Relaxed crystal structures

GeSe (P63mc), relaxed in optB86b-vdW:
{"group": "P6_3mc", "cell": {"a": 3.795, "c": 7.855}, "sites": [["Ge", "2a", 0, 0, 0], ["Se", "2b", "1/3", "2/3", 0.1825]]}

GeSe (Pmn21), relaxed in optB86b-vdW:
{"group": "Pmn2_1", "cell": {"a": 3.988, "b": 3.994, "c": 5.698}, "sites": [["Ge", "2a", 0, 0.2384, 0], ["Se", "2a", 0, 0.2462, 0.4594]]}

AuSe (C2/m), relaxed in optB86b-vdW:
{"group": "C2/m", "cell": {"a": 9.51, "b": 7.185, "c": 4.694, "beta": 144.79}, "sites": [["Au", "4e", 0.25, 0.25, 0], ["Se", "4i", 0.2219, 0, 0.3143]]}

GeSe (Pm), relaxed in optB86b-vdW:
{"group": "Pm", "cell": {"a": 4.394, "b": 3.823, "c": 5.89, "beta": 108.88}, "sites": [["Ge", "1a", 0.229, 0, 0.0873], ["Se", "1a", 0.1514, 0, 0.5149], ["Ge", "1b", 0.7449, 0.5, 0.4805], ["Se", "1b", 0.8149, 0.5, 0.934]]}

GeSe (Pmn21), relaxed in optB86b-vdW:
{"group": "Pmn2_1", "cell": {"a": 3.818, "b": 8.287, "c": 5.906}, "sites": [["Ge", "2a", 0, 0.1253, 0.032], ["Se", "2a", 0, 0.0802, 0.47], ["Ge", "2a", 0, 0.6158, 0.7832], ["Se", "2a", 0, 0.5899, 0.2243]]}

SiSe (R3m), relaxed in optB86b-vdW:
{"group": "R3m", "cell": {"a": 3.831, "c": 9.921}, "sites": [["Si", "3a", 0, 0, 0], ["Se", "3a", 0, 0, 0.4678]]}

SiSe (Pnma), relaxed in optB86b-vdW:
{"group": "Pnma", "cell": {"a": 7.836, "b": 3.678, "c": 5.772}, "sites": [["Si", "4c", 0.3832, 0.25, 0.4808], ["Se", "4c", 0.3277, 0.25, 0.8903]]}

GeSe (P21/m), relaxed in optB86b-vdW:
{"group": "P2_1/m", "cell": {"a": 16.954, "b": 3.819, "c": 5.902, "beta": 99.76}, "sites": [["Ge", "2e", 0.0663, 0.25, 1.0004], ["Se", "2e", 0.0844, 0.25, 0.4383], ["Ge", "2e", 0.1872, 0.75, 0.5413], ["Se", "2e", 0.1667, 0.75, 0.9722], ["Ge", "2e", 0.3161, 0.25, 0.8612], ["Se", "2e", 0.3313, 0.25, 0.3078], ["Ge", "2e", 0.4326, 0.75, 0.427], ["Se", "2e", 0.4179, 0.75, 0.854]]}
